Relaxed structures: Cmcm YSi(010) on Pm-3m FeRh(110)

3 cells of YSi(010) on 4 of FeRh(110), with [100] along [1-10]; the film is strained by +3.7% and −1.3% in the plane and −0.1% along its normal. The learned potential PET-MAD placed the film on the substrate, for up to three pairs of terminations. DFT then relaxed up to 6 Å on each side of the interface, with the rest of the substrate held and the rest of the film rigid, and the same atoms of each slab alone.

The interface (24 Fe, 24 Rh, 18 Si and 18 Y atoms), relaxed in r2SCAN+rVV10:
84
Lattice="0 4.2205 0 -11.9375 0 0 0 0 40.32" pbc="T T F"
Rh -10.445 0 6.953
Rh -7.461 0 6.953
Rh -4.477 0 6.953
Rh -1.492 0 6.953
Fe -8.953 2.11 6.953
Fe -5.969 2.11 6.953
Fe -2.984 2.11 6.953
Fe 0 2.11 6.953
Fe -8.953 0 9.063
Fe -5.969 0 9.063
Fe -2.984 0 9.063
Fe 0 0 9.063
Rh -10.445 2.11 9.063
Rh -7.461 2.11 9.063
Rh -4.477 2.11 9.063
Rh -1.492 2.11 9.063
Rh -10.445 0 11.174
Rh -7.461 0 11.174
Rh -4.477 0 11.174
Rh -1.492 0 11.174
Fe -8.953 2.11 11.174
Fe -5.969 2.11 11.174
Fe -2.984 2.11 11.174
Fe 0 2.11 11.174
Fe -11.935 0.005 13.301
Fe -8.948 0.005 13.306
Fe -5.973 0.005 13.307
Fe -2.988 0.005 13.301
Rh -10.45 2.115 13.269
Rh -7.461 2.115 13.264
Rh -4.472 2.115 13.268
Rh -1.492 2.115 13.274
Fe -8.96 2.111 15.348
Fe -5.962 2.111 15.347
Rh -10.442 0.001 15.404
Rh -7.461 0.002 15.419
Rh -4.48 0.001 15.405
Rh -1.493 0 15.406
Fe -2.976 2.11 15.379
Fe -0.008 2.11 15.38
Rh -10.435 2.112 17.348
Rh -7.46 2.113 17.296
Rh -4.487 2.112 17.343
Rh -1.493 2.112 17.43
Fe -2.948 0.002 17.645
Fe -0.034 0.002 17.638
Fe -8.995 0.001 17.809
Fe -5.93 0.002 17.817
Y -11.443 2.113 19.864
Y -7.488 2.113 19.895
Y -3.529 2.113 19.866
Si -1.52 0.003 20.459
Si -9.436 0.003 20.635
Si -5.535 0.003 20.637
Si -11.455 0.003 22.168
Si -7.486 0.003 22.175
Si -3.518 0.003 22.169
Y -9.483 2.114 22.849
Y -1.517 2.114 22.774
Y -5.49 2.114 22.852
Y -11.466 0.005 25.145
Y -7.487 0.005 25.145
Y -3.508 0.005 25.145
Si -9.476 2.115 25.823
Si -5.497 2.115 25.823
Si -1.518 2.115 25.823
Si -11.466 2.115 27.413
Si -7.487 2.115 27.413
Si -3.508 2.115 27.413
Y -9.476 0.005 28.093
Y -5.497 0.005 28.093
Y -1.518 0.005 28.093
Y -11.469 2.115 30.388
Y -7.49 2.115 30.388
Y -3.511 2.115 30.388
Si -9.481 0.007 31.097
Si -5.502 0.007 31.097
Si -1.523 0.007 31.097
Si -11.472 0.009 32.653
Si -7.493 0.009 32.653
Si -3.514 0.009 32.653
Y -9.484 2.12 33.254
Y -5.505 2.12 33.254
Y -1.526 2.12 33.254

The strained slab of Cmcm YSi(010) alone (18 Si and 18 Y atoms), relaxed in r2SCAN+rVV10:
36
Lattice="0 4.2205 0 -11.9375 0 0 0 0 26.88" pbc="T T F"
Y -11.466 2.12 6.786
Y -7.487 2.12 6.786
Y -3.508 2.12 6.786
Si -9.476 0.01 7.35
Si -5.497 0.01 7.35
Si -1.518 0.01 7.35
Si -11.466 0.01 8.983
Si -7.487 0.01 8.982
Si -3.508 0.01 8.982
Y -9.476 2.12 9.647
Y -5.497 2.12 9.647
Y -1.518 2.12 9.647
Y -11.465 0.009 11.967
Y -7.486 0.009 11.967
Y -3.507 0.009 11.967
Si -9.476 2.119 12.645
Si -5.497 2.119 12.645
Si -1.518 2.119 12.645
Si -11.466 2.119 14.235
Si -7.487 2.119 14.235
Si -3.507 2.119 14.235
Y -9.476 0.009 14.914
Y -5.497 0.009 14.914
Y -1.518 0.009 14.914
Y -11.469 2.119 17.209
Y -7.489 2.119 17.209
Y -3.51 2.119 17.209
Si -9.481 0.011 17.919
Si -5.501 0.011 17.919
Si -1.522 0.011 17.919
Si -11.472 0.013 19.475
Si -7.493 0.013 19.475
Si -3.514 0.013 19.475
Y -9.483 2.125 20.076
Y -5.504 2.125 20.076
Y -1.525 2.125 20.076
